Relaxed surfaces of CdClOH (R3m)

Miller indices refer to the conventional cell with roughly a = 3.7 Å, c = 15.1 Å. A slab's termination, or an adsorbate's site, needn't be the most stable one. Unless it was free, the lattice is the bulk crystal's, which may come from another functional.

A (11-20) slab (7 Cd, 7 Cl, 7 H and 7 O atoms), relaxed in r2SCAN+rVV10:
28
Lattice="5.511 0 0 -2.4378 5.8618 0 0 0 25.376" pbc="T T F"
Cl 3.518 1.294 6.841
O -0.929 4.454 7.316
H -0.082 4.917 7.321
Cd 3.033 5.843 7.383
Cd -1.141 2.958 8.922
Cl 1.87 4.087 8.991
O 0.331 1.292 9.164
H 1.234 1.632 9.242
Cl 3.108 1.232 10.796
O -0.955 4.146 10.87
H -0.077 4.553 10.91
Cd 3.001 5.764 10.885
O 0.276 1.202 12.688
H 1.172 1.57 12.688
Cd 4.244 2.84 12.688
Cl 1.829 4.13 12.688
O -0.955 4.146 14.506
H -0.077 4.553 14.466
Cd 3.001 5.764 14.491
Cl 3.108 1.232 14.58
H 1.234 1.632 16.134
O 0.331 1.292 16.212
Cl 1.87 4.087 16.385
Cd -1.141 2.958 16.454
Cd 3.033 5.843 17.993
O -0.929 4.454 18.06
H -0.082 4.917 18.055
Cl 3.518 1.294 18.535

A (11-20) slab (10 Cd, 10 Cl, 10 H and 10 O atoms), relaxed in r2SCAN+rVV10 with the first 16 atoms held:
40
Lattice="5.511 0 0 -2.4378 5.8618 0 0 0 30.874" pbc="T T F"
O 0.32 1.279 12.688
H 1.215 1.651 12.688
Cd 4.291 2.931 12.688
Cl 1.901 4.228 12.688
Cd 5.51 0 14.521
Cl 3.12 1.298 14.521
O -0.899 4.21 14.521
H -0.004 4.582 14.521
O 0.32 1.279 16.353
H 1.215 1.651 16.353
Cd 4.291 2.931 16.353
Cl 1.901 4.228 16.353
Cd 5.51 0 18.186
Cl 3.12 1.298 18.186
O -0.899 4.21 18.186
H -0.004 4.582 18.186
Cl 3.589 1.386 6.836
O -0.858 4.546 7.319
H -0.011 5.008 7.325
Cd 0.032 0.074 7.378
Cd -1.076 3.047 8.921
Cl 1.937 4.181 8.987
O 0.396 1.382 9.163
H 1.3 1.718 9.25
Cl 3.166 1.324 10.78
O -0.89 4.232 10.873
H -0.012 4.639 10.915
Cd 3.06 5.849 10.878
O 0.329 1.302 20.001
H 1.207 1.708 19.959
Cd 4.279 2.918 19.996
Cl 1.947 4.255 20.093
H 0.081 4.649 21.624
O -0.823 4.312 21.711
Cl 3.156 1.25 21.887
Cd 0.143 0.116 21.953
H 1.208 2.077 23.549
Cd -1.187 3.005 23.496
O 0.361 1.615 23.555
Cl 2.37 4.316 24.038
